Relaxed point defects in Mg3ZnO4 (Pm-3m)

Each is one defect in a periodic cell, named by the atoms that it adds and removes. Nearby atoms may have rearranged, and its site needn't be the most stable one. Unless it was free, the lattice is the bulk crystal's, which may come from another functional.

Ni in place of one Mg atom (Mg35NiO48Zn12, charge -2), relaxed in r2SCAN:
96
Lattice="4.2227 8.4454 4.2227 4.2227 4.2227 -8.4454 -4.2227 8.4454 -4.2227" pbc="T T T"
O 0.005 12.503 -10.57
Mg 2.064 12.719 -10.549
O 2.091 8.436 -8.465
Zn 0.011 12.592 -8.514
Mg 2.083 14.789 -8.483
Zn 4.231 4.3 -8.363
Mg 2.172 6.337 -8.393
Zn 0.017 8.424 -8.429
O 0.006 10.534 -8.437
Mg 2.138 10.539 -8.45
O 2.141 12.646 -8.443
O 2.223 16.944 -8.396
O 4.23 8.634 -6.591
O 1.945 6.312 -6.356
O -2.102 10.552 -6.36
Mg 4.23 10.595 -6.368
Mg 2.173 4.276 -6.327
Mg 2.154 8.405 -6.321
Mg 6.309 8.412 -6.323
Mg -2.12 8.459 -6.329
O -0.023 8.454 -6.34
Mg 0.003 10.546 -6.324
O 2.115 10.565 -6.335
O 0.01 12.625 -6.286
Mg 2.1 12.667 -6.349
O 4.231 12.673 -6.327
Mg 0 14.738 -6.304
O 2.123 14.78 -6.325
Mg 4.232 14.776 -6.334
Mg 2.134 16.884 -6.33
O 4.24 16.883 -6.318
Mg 4.235 18.96 -6.347
Ni 4.23 7.022 -5.644
Mg 2.151 6.346 -4.264
Zn 0.006 4.246 -4.234
O 2.079 4.198 -4.228
Mg -2.118 6.349 -4.211
O -0.026 6.333 -4.213
O -2.105 8.446 -4.228
Zn -0.015 8.456 -4.213
O 2.022 8.493 -4.175
Mg -2.158 10.563 -4.173
O 0.012 10.559 -4.232
Mg 2.1 10.564 -4.234
O 4.23 10.585 -4.213
Mg 6.372 10.574 -4.217
Zn -0.004 12.643 -4.217
O 2.125 12.67 -4.222
Zn 4.236 12.693 -4.212
O 6.336 12.667 -4.224
O 0.006 14.779 -4.223
Mg 2.112 14.776 -4.228
O 4.201 14.774 -4.241
O 2.112 16.887 -4.23
Mg 2.118 18.999 -4.231
Zn 4.228 8.571 -4.105
O 4.227 6.068 -4.039
O 0.004 4.228 -2.131
Mg 2.135 4.215 -2.127
O -2.099 6.309 -2.114
Mg 0.001 6.346 -2.118
O 2.111 6.332 -2.104
O 0.009 8.438 -2.107
Mg 2.096 8.434 -2.107
O 4.224 8.451 -2.088
O -1.947 10.54 -2.13
Mg 0.03 10.548 -2.12
O 6.323 10.544 -2.104
O 2.121 10.562 -2.104
Mg 4.233 10.587 -2.09
O 0.028 12.682 -2.122
Mg 2.112 12.672 -2.116
O 4.197 12.656 -2.112
Mg 0.003 14.786 -2.105
O 2.113 14.783 -2.116
Mg 4.195 14.785 -2.109
O 0.005 2.09 -0.167
Zn 0.014 4.149 -0.065
O 2.14 4.223 -0.021
Mg 2.097 6.319 0.002
O 0.012 6.382 -0.04
O 2.122 8.447 -0.001
Zn 4.221 8.436 0.004
Zn -0.01 8.455 -0.019
O 0.023 10.553 0.011
Mg 2.112 10.552 0.001
O 4.218 10.553 -0.007
Zn 0.018 12.67 -0.009
O 2.112 12.665 -0.003
O 0.024 14.788 -0.018
O 2.129 6.35 2.113
O 4.229 8.431 2.086
Mg 2.128 8.453 2.118
Mg 4.232 10.542 2.07
O 2.109 10.552 2.092
Mg 2.118 12.656 2.114

Ni in place of one Mg atom (Mg35NiO48Zn12, charge -1, atomic moments summing to 1.1 μB), relaxed in r2SCAN:
96
Lattice="4.2227 8.4454 4.2227 4.2227 4.2227 -8.4454 -4.2227 8.4454 -4.2227" pbc="T T T"
Zn 0.008 12.683 -12.614
O 0.005 12.462 -10.553
Mg 2.076 12.676 -10.554
Zn 0.004 12.682 -8.491
Mg 2.087 14.785 -8.468
Mg 2.146 6.339 -8.413
Zn 0.012 8.435 -8.424
O 2.122 8.447 -8.435
Zn 4.226 8.44 -8.392
O 0.005 10.528 -8.426
Mg -2.099 10.554 -8.446
Mg 2.116 10.561 -8.44
O 2.109 12.676 -8.446
O 2.11 16.894 -8.444
Mg 2.159 4.23 -6.327
Mg 0.003 6.339 -6.32
O 2.068 6.338 -6.326
Ni 4.228 6.34 -6.33
O 0.002 8.449 -6.32
Mg 2.157 8.447 -6.327
Mg 6.297 8.448 -6.33
Mg -2.111 8.453 -6.32
O 4.227 8.66 -6.328
O -2.103 10.561 -6.333
Mg 0.005 10.564 -6.33
O 2.101 10.594 -6.329
Mg 4.228 10.636 -6.329
O -0.004 12.677 -6.331
Mg 2.1 12.687 -6.336
O 4.228 12.697 -6.332
O 2.112 14.785 -6.326
Mg 4.228 14.784 -6.329
Mg 2.1 16.882 -6.336
O 4.228 16.87 -6.327
Mg 4.227 18.93 -6.329
Zn 4.226 8.439 -4.268
Zn 0.011 4.229 -4.22
O 2.119 4.221 -4.22
Mg -2.11 6.331 -4.209
O 0.004 6.338 -4.214
Mg 2.139 6.34 -4.239
O 4.225 6.338 -4.162
O -2.107 8.444 -4.214
Zn 0.006 8.453 -4.218
O 2.118 8.458 -4.221
Mg -2.13 10.562 -4.198
O 0.006 10.566 -4.223
Mg 2.121 10.57 -4.225
O 4.227 10.594 -4.202
Mg 6.34 10.562 -4.217
Zn -0.003 12.672 -4.217
O 2.113 12.683 -4.216
Zn 4.235 12.686 -4.207
O 6.346 12.676 -4.213
O 0.004 14.788 -4.215
Mg 2.115 14.785 -4.213
O 4.227 14.784 -4.215
O 2.113 16.886 -4.215
Mg 0.013 2.116 -2.115
Mg -2.09 4.214 -2.099
O 0.013 4.224 -2.107
Mg 2.116 4.229 -2.106
O -2.092 6.307 -2.105
Mg 0.005 6.338 -2.106
O 2.112 6.341 -2.103
Mg 4.219 6.34 -2.098
Mg 2.122 8.449 -2.116
O 0.007 8.453 -2.116
O 4.221 8.451 -2.109
O 6.323 10.53 -2.106
O -2.059 10.562 -2.111
Mg 0.005 10.563 -2.115
O 2.114 10.564 -2.109
Mg 4.231 10.561 -2.111
O 0.006 12.674 -2.114
Mg 2.117 12.675 -2.106
O 4.228 12.673 -2.1
Mg 0.001 14.787 -2.101
O 2.118 14.784 -2.103
O 0.008 2.116 -0.052
O 2.112 4.235 0.007
Mg 2.11 6.347 0.011
O 0.005 6.372 -0.01
Zn -0.005 8.464 -0.013
O 2.117 8.46 0.002
Zn 4.227 8.453 0.004
O 0.006 10.562 0.002
Mg 2.119 10.562 0.002
O 4.23 10.56 0.003
Zn -0.004 12.661 -0.008
O 2.118 12.663 0.004
O 0.007 14.752 -0.01
O 2.132 6.371 2.117
Mg 2.132 8.464 2.123
O 4.234 8.452 2.118
O 2.12 10.562 2.113

One interstitial O atom (Mg27O37Zn9), relaxed in r2SCAN with the lattice free:
73
Lattice="-8.4862 4.2235 -0.0121 -0.013 -8.4851 4.2234 12.7475 -12.6702 12.7459" pbc="T T T"
O 0.004 -4.23 2.133
Mg -4.234 -2.128 2.112
O -2.141 -2.119 2.144
Mg -0.02 -2.135 2.125
Mg -6.36 0.002 2.106
O -4.244 -0.005 2.131
Mg -2.141 -0.018 2.131
O -6.357 2.089 2.12
O -6.378 -4.326 4.145
Mg -6.368 -2.139 4.096
Zn -0.01 -8.479 4.23
O -4.256 -6.369 4.226
Mg -2.157 -6.362 4.209
O -0.086 -6.364 4.164
Zn -4.269 -4.238 4.235
Mg -2.102 -2.107 4.24
O -2.133 -4.227 4.25
Zn 0.008 -4.249 4.25
O 2.133 -4.235 4.268
O -4.248 -2.116 4.26
O 1.714 -6.752 5.96
O -0.086 -8.552 6.346
Mg 2.105 -8.61 6.341
Mg -0.144 -6.367 6.342
O 4.233 -8.443 6.369
Mg -4.242 -6.373 6.35
O -2.156 -6.355 6.352
Mg 4.401 -6.311 6.392
Mg -2.115 -4.227 6.361
O 0.024 -4.235 6.365
O 2.542 -5.926 6.774
Zn 4.239 -12.702 8.504
O 0.006 -10.598 8.48
Mg 2.122 -10.582 8.479
O 4.238 -10.565 8.477
Mg 6.358 -10.571 8.494
O -2.121 -8.47 8.473
Zn 0.005 -8.462 8.453
O 6.39 -8.451 8.483
O 2.124 -8.444 8.465
Zn 4.248 -8.429 8.484
O 0.019 -6.338 8.461
Mg 2.139 -6.316 8.626
Mg 6.398 -12.66 10.603
Mg 2.139 -12.554 10.617
O 4.329 -12.611 10.612
O -2.086 -10.585 10.593
Mg 0 -10.567 10.595
O 6.398 -10.559 10.59
O 2.128 -10.544 10.601
Mg 4.277 -10.543 10.609
Mg 8.491 -10.55 10.622
Mg 2.13 -8.456 10.615
Mg 6.389 -8.459 10.595
O 0.015 -8.449 10.59
O 4.252 -8.448 10.6
Mg 6.401 -14.801 12.748
O 8.5 -14.795 12.731
Zn 0.027 -12.702 12.71
Zn 4.254 -12.684 12.727
O 6.399 -12.674 12.735
Zn 8.502 -12.674 12.74
O 10.605 -12.674 12.745
O 4.259 -10.562 12.734
Mg 6.38 -10.576 12.713
O 4.33 -14.799 12.793
Mg 10.624 -14.772 12.767
O 2.136 -12.613 12.8
Mg 4.253 -14.805 14.846
O 6.399 -14.801 14.84
O 10.592 -19.033 14.863
O 8.496 -16.917 14.852
Mg 10.615 -16.889 14.885

One interstitial Na atom (Mg36NaO48Zn12, charge +1), loosely relaxed in r2SCAN:
97
Lattice="4.2227 8.4454 4.2227 4.2227 4.2227 -8.4454 -4.2227 8.4454 -4.2227" pbc="T T T"
Mg 0.024 10.589 -10.497
O 0.012 12.682 -10.385
Mg 2.148 6.402 -8.419
Zn 0.031 8.477 -8.417
O 2.121 8.489 -8.428
Mg -2.096 10.573 -8.4
O 0.01 10.557 -8.41
Mg 2.121 10.575 -8.421
Zn 0.009 12.677 -8.401
O 2.143 12.686 -8.415
Mg 2.122 14.781 -8.423
O 2.122 16.851 -8.413
Mg 2.145 4.246 -6.279
Mg 0.048 6.35 -6.32
O 2.141 6.36 -6.31
Mg 4.234 6.386 -6.279
Mg -2.053 8.47 -6.3
O 0.036 8.456 -6.337
Mg 2.125 8.471 -6.32
O 4.252 8.494 -6.275
O -2.088 10.583 -6.306
Mg 0.024 10.56 -6.327
O 2.128 10.58 -6.312
Mg 4.204 10.574 -6.314
O 0.023 12.685 -6.333
Mg 2.122 12.685 -6.324
O 4.2 12.697 -6.327
Mg 0.018 14.795 -6.329
O 2.131 14.796 -6.315
Mg 4.205 14.855 -6.317
Mg 2.13 16.867 -6.259
O 4.228 16.922 -6.312
Zn 7.487 11.692 -5.173
Zn 0.026 12.633 -4.271
O 0.036 14.789 -4.258
O 2.11 4.233 -4.188
Zn 0.029 4.254 -4.193
O 0.036 6.335 -4.213
Mg 2.119 6.337 -4.199
Mg -2.049 6.366 -4.2
O 4.234 6.364 -4.185
Zn 4.173 8.408 -4.198
O -1.938 8.459 -4.211
Zn 0.045 8.455 -4.215
O 2.113 8.462 -4.2
Mg -2.055 10.609 -4.212
O 0.039 10.588 -4.212
Mg 2.117 10.573 -4.206
O 4.187 10.566 -4.187
O 2.128 12.695 -4.203
Zn 4.221 12.697 -4.199
O 6.291 12.732 -4.174
Mg 2.188 14.799 -4.245
O 4.256 14.802 -4.22
O 2.126 16.896 -4.19
Na -3.954 8.732 -3.956
Mg 6.096 10.313 -3.989
Mg 0.236 14.541 -2.346
Mg 0.027 2.18 -2.075
Mg 2.126 4.248 -2.098
Mg -2.092 4.272 -2.093
O 0.018 4.267 -2.103
O -2.084 6.361 -2.085
Mg 0.026 6.353 -2.102
O 2.134 6.357 -2.095
Mg -2.069 8.454 -2.07
O 0.032 8.464 -2.08
Mg 2.122 8.462 -2.101
O 4.243 8.472 -2.096
O 6.327 10.549 -2.058
O -2.095 10.565 -2.097
Mg 0.023 10.559 -2.101
O 2.131 10.574 -2.091
Mg -2.095 12.65 -2.095
O 0.033 12.631 -2.101
Mg 2.186 12.646 -2.093
O 4.254 12.673 -2.096
O 2.168 14.774 -2.119
Mg 4.201 10.577 -2.035
O 0.022 2.305 0.021
Zn 0.023 4.287 0.022
O 2.171 4.271 0.029
O 0.035 6.359 0.034
Mg 2.133 6.351 -0.02
Zn -0.033 8.46 -0.034
O 2.12 8.474 -0.024
Zn 4.247 8.474 -0.002
O 0.025 10.571 0.024
Mg 2.129 10.632 -0.018
O 4.227 10.578 0.033
Zn 0.027 12.658 0.027
O 2.135 12.699 0.005
O 0.066 14.725 0.063
Mg 1.894 8.688 1.892
O 2.138 6.352 2.14
O 4.271 8.505 2.07
O 2.11 10.621 2.109

One interstitial Na atom (Mg36NaO48Zn12, charge -1), loosely relaxed in r2SCAN:
97
Lattice="4.2227 8.4454 4.2227 4.2227 4.2227 -8.4454 -4.2227 8.4454 -4.2227" pbc="T T T"
Mg -0.008 10.579 -10.552
O -0.038 12.635 -10.283
Mg 2.136 6.344 -8.448
Zn 0.005 8.449 -8.444
O 2.088 8.479 -8.443
O 0.007 10.537 -8.418
Mg 2.1 10.543 -8.424
Mg -2.107 10.56 -8.435
Zn -0.012 12.657 -8.364
O 2.16 12.67 -8.398
Mg 2.109 14.781 -8.422
O 2.076 16.857 -8.442
O 0.032 8.449 -6.357
Mg 0.029 10.543 -6.353
O 4.206 12.673 -6.359
Mg 2.135 4.218 -6.327
Mg 0.011 6.337 -6.33
O 2.119 6.356 -6.309
Mg -2.104 8.441 -6.31
Mg 2.096 8.468 -6.346
O 4.217 8.5 -6.284
O -2.085 10.579 -6.327
O 2.12 10.564 -6.327
Mg 4.216 10.571 -6.318
O 0.016 12.672 -6.337
Mg 2.128 12.674 -6.327
Mg 0.008 14.79 -6.321
O 2.119 14.783 -6.327
Mg 4.227 14.794 -6.312
Mg 2.133 16.891 -6.318
O 4.227 16.885 -6.317
Mg 4.132 6.5 -6.163
Zn 8.038 12.251 -4.629
O -1.835 8.412 -4.26
Mg -1.939 10.723 -4.314
O 0.019 14.758 -4.253
Zn 0.002 4.226 -4.219
O 2.089 4.226 -4.192
O 0.028 6.314 -4.217
Mg 2.093 6.319 -4.195
Mg -2.106 6.356 -4.231
O 4.214 6.378 -4.162
Zn 0.084 8.434 -4.235
O 2.109 8.449 -4.208
Zn 4.206 8.469 -4.174
O 4.193 10.535 -4.204
Mg 6.249 10.47 -4.197
O 0.062 10.601 -4.232
Mg 2.125 10.568 -4.216
Zn 0.05 12.692 -4.24
O 2.128 12.68 -4.224
Zn 4.164 12.687 -4.205
O 6.13 12.655 -4.229
Mg 2.133 14.807 -4.222
O 4.223 14.799 -4.217
O 2.136 16.898 -4.224
Na -3.393 9.283 -3.395
Mg 0.026 14.694 -2.197
Mg -0.002 2.121 -2.087
Mg -2.11 4.232 -2.11
Mg 2.1 4.246 -2.127
O 0.004 4.257 -2.135
O -2.093 6.342 -2.094
Mg 0.023 6.32 -2.123
O 2.119 6.342 -2.104
O 0.049 8.447 -2.064
Mg 2.119 8.451 -2.095
O 4.222 8.457 -2.095
O -2.121 10.546 -2.122
O 6.318 10.54 -2.107
Mg 0.024 10.558 -2.114
O 2.118 10.561 -2.105
Mg 4.223 10.584 -2.089
O 0.004 12.634 -2.147
Mg 2.128 12.669 -2.09
O 4.222 12.676 -2.088
O 2.117 14.764 -2.128
Mg -1.95 8.359 -1.952
Zn 4.242 8.464 -0.059
O -0.039 2.391 -0.041
Zn -0.006 4.311 -0.007
O 2.162 4.277 -0.007
O 0.006 6.34 0.006
Mg 2.128 6.347 -0.008
O 2.085 8.45 -0.017
Zn 0.024 8.451 0.024
O -0.003 10.554 -0.004
Mg 2.134 10.571 0.003
O 4.229 10.577 0.001
Zn 0.01 12.596 0.009
O 2.129 12.663 0.003
O -0.017 14.566 -0.017
O 4.217 8.433 1.908
Mg 2.036 8.471 2.036
Mg 2.114 4.23 2.114
O 2.11 6.334 2.11
O 2.097 10.561 2.097

One interstitial Na atom (Mg36NaO48Zn12, atomic moments summing to 0.7 μB), loosely relaxed in r2SCAN:
97
Lattice="4.2227 8.4454 4.2227 4.2227 4.2227 -8.4454 -4.2227 8.4454 -4.2227" pbc="T T T"
Mg -0.007 10.567 -10.534
O -0.052 12.613 -10.314
Mg 2.126 6.362 -8.446
Zn 0.004 8.449 -8.442
O 2.087 8.477 -8.442
O 0.004 10.534 -8.419
Mg 2.104 10.542 -8.423
Mg -2.106 10.561 -8.433
Zn -0.009 12.657 -8.376
O 2.153 12.669 -8.401
Mg 2.109 14.779 -8.423
O 2.089 16.862 -8.445
O 0.027 8.448 -6.356
Mg 0.03 10.548 -6.354
Mg 2.128 4.217 -6.311
Mg 0.012 6.338 -6.329
O 2.118 6.352 -6.312
Mg -2.088 8.441 -6.318
Mg 2.094 8.469 -6.34
O 4.221 8.499 -6.287
O -2.088 10.576 -6.328
O 2.121 10.564 -6.326
Mg 4.217 10.569 -6.321
O 0.014 12.675 -6.337
Mg 2.126 12.673 -6.327
O 4.212 12.673 -6.345
Mg 0.008 14.79 -6.324
O 2.12 14.783 -6.327
Mg 4.223 14.798 -6.318
Mg 2.127 16.885 -6.314
O 4.225 16.891 -6.325
Mg 4.128 6.503 -6.165
O -1.866 8.39 -4.276
Mg -1.941 10.726 -4.317
Zn 0.004 4.226 -4.219
O 2.09 4.225 -4.196
Mg -2.088 6.344 -4.231
O 0.027 6.312 -4.219
Mg 2.092 6.325 -4.194
O 4.216 6.373 -4.169
Zn 0.071 8.434 -4.233
O 2.109 8.452 -4.209
Zn 4.202 8.467 -4.173
O 4.201 10.547 -4.206
Mg 6.24 10.459 -4.188
O 0.055 10.595 -4.23
Mg 2.123 10.568 -4.215
Zn 0.05 12.69 -4.244
O 2.128 12.68 -4.222
Zn 4.182 12.685 -4.207
O 6.192 12.668 -4.221
O 0.017 14.77 -4.245
Mg 2.137 14.801 -4.227
O 4.229 14.792 -4.218
O 2.126 16.897 -4.217
Na -3.403 9.277 -3.405
Mg 0.035 14.681 -2.206
Mg 0 2.139 -2.097
Mg -2.109 4.235 -2.109
Mg 2.105 4.248 -2.13
O 0.004 4.254 -2.136
O -2.095 6.341 -2.096
Mg 0.024 6.319 -2.119
O 2.12 6.343 -2.102
O 0.045 8.446 -2.07
Mg 2.119 8.452 -2.097
O 4.224 8.457 -2.095
O -2.133 10.54 -2.133
O 6.317 10.537 -2.11
Mg 0.022 10.556 -2.114
O 2.118 10.562 -2.104
Mg 4.219 10.578 -2.086
O 0.001 12.639 -2.134
Mg 2.132 12.664 -2.096
O 4.229 12.674 -2.098
O 2.113 14.762 -2.129
Mg -1.952 8.355 -1.953
O -0.056 2.366 -0.057
Zn -0.008 4.301 -0.009
O 2.159 4.276 -0.002
O 0.011 6.341 0.011
Mg 2.125 6.346 -0.007
Zn 0.021 8.451 0.021
O 2.1 8.45 -0.011
Zn 4.24 8.462 -0.041
O -0.004 10.556 -0.004
Mg 2.128 10.575 -0.001
O 4.228 10.569 0.006
Zn 0.009 12.613 0.008
O 2.121 12.668 0.001
O -0.003 14.623 -0.004
O 4.225 8.445 1.969
Mg 2.026 8.482 2.026
Mg 2.112 4.232 2.112
O 2.129 6.353 2.128
O 2.097 10.561 2.096
Zn 3.807 8.015 3.807

One O vacancy (Mg36O47Zn12), relaxed in r2SCAN:
95
Lattice="4.2227 8.4454 4.2227 4.2227 4.2227 -8.4454 -12.6681 0 12.6681" pbc="T T T"
O 2.111 4.228 -4.228
O 4.221 6.338 -4.221
Mg 0.004 2.109 -2.111
O 0 4.223 -2.111
Mg 2.107 4.237 -2.119
O 2.104 6.338 -2.113
Mg 4.217 6.339 -2.115
O 4.219 8.447 -2.115
O 6.341 10.559 -2.114
Mg -2.093 2.089 0.004
O 0.017 2.122 0.002
O -2.111 4.217 0.005
Zn -0.01 4.235 0.006
O 2.11 4.243 0.002
Mg -2.114 6.326 0.014
O -0.004 6.336 0.004
Mg 2.11 6.343 0.001
Zn 0.01 8.445 0.018
O 2.111 8.445 0
Zn 4.213 8.446 -0.018
Mg 2.113 10.548 -0.001
O 4.227 10.555 -0.004
Mg 6.337 10.565 -0.014
Zn 4.233 12.656 -0.006
Mg -2.094 0.003 2.09
O -2.111 2.111 2.111
Mg -0.001 2.115 2.114
O -4.24 4.221 2.1
Mg -2.129 4.22 2.133
O -0.001 4.226 2.115
Mg 2.11 4.237 2.124
O -2.118 6.332 2.114
Mg 0 6.335 2.12
O 2.118 6.338 2.114
Mg -2.112 8.442 2.119
O 0.004 8.444 2.115
Mg 2.132 8.445 2.136
O 4.242 8.445 2.099
Mg 0.005 10.552 2.115
O 2.119 10.553 2.113
Mg 2.116 12.654 2.119
O -4.24 2.101 4.221
Mg -2.13 2.134 4.219
Zn -8.184 4.223 4.224
Zn -4.484 4.222 4.222
O -2.137 4.223 4.221
Zn -0.02 4.228 4.222
O -4.242 6.344 4.223
Mg -2.129 6.312 4.221
O 0 6.334 4.223
Mg 2.129 6.356 4.225
O -2.112 8.44 4.22
Zn 0.02 8.44 4.224
O 2.137 8.445 4.224
O 0.002 10.553 4.221
Zn 0.011 12.663 4.211
Mg -8.441 2.113 6.333
O -6.334 2.109 6.337
Mg -4.227 2.113 6.333
O -8.428 4.224 6.345
O -4.242 4.223 6.346
Mg -2.132 4.223 6.31
O -6.335 6.337 6.338
Mg -4.227 6.332 6.333
O -2.118 6.33 6.331
Mg 0 6.333 6.326
O -4.223 8.445 6.334
Mg -2.11 8.431 6.321
O 0.001 8.443 6.331
Mg -4.219 10.559 6.335
O -2.111 10.554 6.331
Mg 0.001 10.554 6.331
Mg -6.335 4.223 6.414
O -8.445 2.111 8.445
O -4.225 6.332 8.448
Zn -4.229 8.433 8.445
O -2.11 8.425 8.444
O -6.333 8.451 8.448
O -4.203 10.546 8.446
Mg -2.11 10.477 8.444
Zn -8.456 4.228 8.457
O -6.335 4.223 8.466
Mg -6.338 6.343 8.457
Mg -6.334 8.449 10.55
O -10.557 2.114 10.554
Mg -8.45 2.11 10.558
O -8.451 4.226 10.558
O -6.334 6.334 10.557
O -4.217 8.442 10.556
O -6.333 8.445 12.647
Mg -10.558 2.191 12.67
Zn -8.439 4.235 12.669
O -8.443 6.336 12.665
Mg -6.33 6.325 12.656
Mg -6.334 8.445 14.7
